Relaxed structures: Ta(110) on YAlO3(001) (orthorhombic perovskite structure)

The metal film is strained to fit the substrate, and the learned potential PET-MAD placed it. DFT then relaxed the substrate's upper half and the film's two nearest planes, with the rest of the film rigid.

The interface (16 Al, 48 O, 40 Ta and 16 Y atoms), relaxed in r2SCAN+rVV10:
120
Lattice="5.3105 7.3621 0 -5.3105 7.3621 0 0 0 29.463" pbc="T T F"
O -0.938 3.552 5.5
O -0.938 7.49 5.5
O 4.372 7.49 5.5
O -0.938 10.914 5.5
O -2.647 5.521 6.019
O 2.663 5.521 6.019
Y 0.112 1.84 6.329
Y -0.207 5.521 6.278
Y 0.112 9.202 6.329
Y -0.207 12.883 6.278
Al -2.49 3.731 6.464
Al -2.489 7.311 6.464
Al 2.821 7.311 6.464
O -2.853 9.202 6.543
O 2.458 9.202 6.543
Al -2.49 11.093 6.464
O 1.14 3.955 7.418
O -4.17 7.088 7.418
O 1.14 7.088 7.418
O 1.14 11.317 7.418
O -1.567 3.965 8.01
O -1.567 7.078 8.011
O 3.743 7.078 8.011
O -1.567 11.327 8.01
O -0.134 1.84 8.546
O -0.134 9.202 8.546
Y -2.941 5.521 8.914
Y 2.369 5.521 8.914
Al 0.015 3.682 8.976
Al -5.296 7.361 8.976
Al 0.015 7.361 8.976
Y -2.412 9.202 9.026
Y 2.898 9.202 9.026
Al 0.015 11.044 8.976
O 0.138 5.521 9.398
O 0.138 12.883 9.398
O 1.557 3.358 10.051
O -3.753 7.685 10.051
O 1.557 7.685 10.051
O 1.557 10.72 10.051
O -1.082 3.379 10.541
O -1.083 7.665 10.537
O 4.228 7.672 10.521
O -1.085 10.726 10.524
O -2.545 5.519 11.141
O 2.787 5.52 11.144
Y 0.269 1.833 11.493
Y 0.289 9.204 11.485
Al -2.658 3.691 11.603
Al 2.665 3.695 11.561
Y -0.289 5.53 11.607
Al -2.666 7.348 11.597
Al 2.675 7.346 11.564
Y -0.232 12.872 11.628
O -2.769 9.215 11.948
O 2.575 9.184 11.965
O 1.092 4.009 12.646
O -4.22 7.067 12.637
O 1.103 7.064 12.64
O 1.078 11.27 12.598
O 3.773 7.006 13.143
O -1.582 7.058 13.145
O -1.593 4.007 13.167
O -1.556 11.379 13.153
O -0.132 1.845 13.7
O -0.187 9.199 13.709
Al -0.023 3.683 14.13
Al -0.018 7.405 14.108
Al 0.066 11.002 14.098
Y 2.347 5.521 14.16
Al -5.255 7.325 14.153
Y 2.921 9.098 14.175
Y -2.515 9.308 14.154
Y -2.682 5.577 14.449
O 0.052 5.567 14.63
O 0.356 12.798 14.647
O 1.512 3.486 15.244
O 1.48 7.593 15.279
O -3.77 7.796 15.273
O 1.437 10.511 15.359
Ta 0.221 6.295 16.816
Ta 0.243 9.223 16.827
Ta 0.234 12.217 16.755
Ta 2.892 7.075 16.924
Ta 0.231 0.454 16.998
Ta 0.247 3.317 17.017
Ta -2.29 8.181 16.993
Ta 2.89 10.166 17.001
Ta -2.33 11.374 16.952
Ta -2.363 5.47 17.47
Ta 1.619 5.18 19.202
Ta 4.212 5.878 19.201
Ta 1.583 8.094 19.206
Ta -3.706 9.571 19.217
Ta -1.068 10.297 19.2
Ta -1.031 7.378 19.303
Ta 4.212 8.84 19.277
Ta 1.538 11.015 19.274
Ta -0.997 4.369 19.387
Ta -3.819 6.685 19.355
Ta 0.247 0.361 21.568
Ta 0.247 3.306 21.568
Ta 2.902 4.042 21.568
Ta -2.408 5.515 21.568
Ta 0.247 6.251 21.568
Ta 2.902 6.987 21.568
Ta -2.408 8.46 21.568
Ta 0.247 9.196 21.568
Ta 2.902 9.932 21.568
Ta 0.247 12.141 21.568
Ta 1.575 2.202 23.898
Ta -1.08 4.411 23.898
Ta 1.575 5.147 23.898
Ta 4.23 5.883 23.898
Ta -3.736 6.619 23.898
Ta -1.08 7.355 23.898
Ta 1.575 8.092 23.898
Ta 4.23 8.828 23.898
Ta -1.08 10.3 23.898
Ta 1.575 11.036 23.898

The substrate's slab alone (16 Al, 48 O and 16 Y atoms), relaxed in r2SCAN+rVV10:
80
Lattice="5.3105 7.3621 0 -5.3105 7.3621 0 0 0 29.463" pbc="T T F"
O -0.938 3.552 5.5
O -0.938 7.49 5.5
O 4.372 7.49 5.5
O -0.938 10.914 5.5
O -2.647 5.521 6.019
O 2.663 5.521 6.019
Y 0.112 1.84 6.329
Y -0.207 5.521 6.279
Y 0.112 9.202 6.329
Y -0.207 12.883 6.279
Al -2.49 3.731 6.464
Al -2.489 7.311 6.464
Al 2.821 7.311 6.464
O -2.853 9.202 6.543
O 2.458 9.202 6.543
Al -2.49 11.093 6.464
O 1.14 3.955 7.418
O -4.17 7.088 7.418
O 1.14 7.088 7.418
O 1.14 11.317 7.418
O -1.567 3.965 8.01
O -1.567 7.078 8.011
O 3.743 7.078 8.011
O -1.567 11.327 8.01
O -0.134 1.84 8.546
O -0.134 9.202 8.546
Y -2.941 5.521 8.914
Y 2.369 5.521 8.914
Al 0.015 3.682 8.976
Al -5.296 7.361 8.976
Al 0.015 7.361 8.976
Y -2.412 9.202 9.026
Y 2.898 9.202 9.026
Al 0.015 11.044 8.976
O 0.138 5.521 9.398
O 0.138 12.883 9.398
O 1.557 3.358 10.051
O -3.753 7.685 10.051
O 1.557 7.685 10.051
O 1.557 10.72 10.051
O -1.096 3.339 10.522
O -1.096 7.704 10.522
O 4.215 7.704 10.522
O -1.096 10.701 10.522
O -2.511 5.522 11.151
O 2.8 5.522 11.151
Y 0.245 1.84 11.54
Y 0.245 9.203 11.54
Al -2.639 3.68 11.582
Y -0.284 5.522 11.642
Al -2.639 7.363 11.582
Al 2.671 7.363 11.582
Al -2.639 11.042 11.582
Y -0.284 12.884 11.642
O -2.797 9.203 12.019
O 2.513 9.203 12.019
O 1.092 3.972 12.549
O -4.219 7.072 12.549
O 1.092 7.072 12.549
O 1.092 11.334 12.549
O -1.513 3.957 13.14
O -1.513 7.087 13.14
O 3.798 7.087 13.14
O -1.513 11.319 13.14
O -0.195 1.841 14.016
O -0.195 9.203 14.016
Al 0.168 3.734 14.095
Al -5.142 7.309 14.095
Al 0.168 7.309 14.095
Al 0.168 11.096 14.095
Y -2.541 9.203 14.232
Y 2.77 9.203 14.232
Y -2.857 5.522 14.279
Y 2.453 5.522 14.279
O 0.006 5.522 14.544
O 0.006 12.884 14.544
O 1.72 3.554 15.058
O -3.591 7.49 15.058
O 1.72 7.49 15.058
O 1.72 10.916 15.058

The strained film alone (40 Ta atoms), relaxed in r2SCAN+rVV10:
40
Lattice="5.3105 7.3621 0 -5.3105 7.3621 0 0 0 29.463" pbc="T T F"
Ta 0.678 2.844 17.242
Ta -1.978 5.053 17.242
Ta 0.678 5.789 17.242
Ta 3.333 6.525 17.242
Ta -4.633 7.261 17.242
Ta -1.978 7.997 17.242
Ta 0.678 8.734 17.242
Ta 3.333 9.47 17.242
Ta -1.978 10.942 17.242
Ta 0.678 11.678 17.242
Ta -0.651 1.003 19.441
Ta -0.651 3.948 19.441
Ta 2.004 4.684 19.441
Ta -3.307 6.156 19.441
Ta -0.651 6.893 19.441
Ta 2.004 7.629 19.441
Ta -3.307 9.101 19.441
Ta -0.651 9.837 19.441
Ta 2.004 10.574 19.441
Ta -0.651 12.782 19.441
Ta 0.675 2.843 21.748
Ta -1.98 5.051 21.748
Ta 0.675 5.788 21.748
Ta 3.33 6.524 21.748
Ta -4.635 7.26 21.748
Ta -1.98 7.996 21.748
Ta 0.675 8.732 21.748
Ta 3.33 9.469 21.748
Ta -1.98 10.941 21.748
Ta 0.675 11.677 21.748
Ta -0.652 1.002 24.078
Ta -0.652 3.947 24.078
Ta 2.003 4.683 24.078
Ta -3.308 6.156 24.078
Ta -0.652 6.892 24.078
Ta 2.003 7.628 24.078
Ta -3.308 9.101 24.078
Ta -0.652 9.837 24.078
Ta 2.003 10.573 24.078
Ta -0.652 12.782 24.078
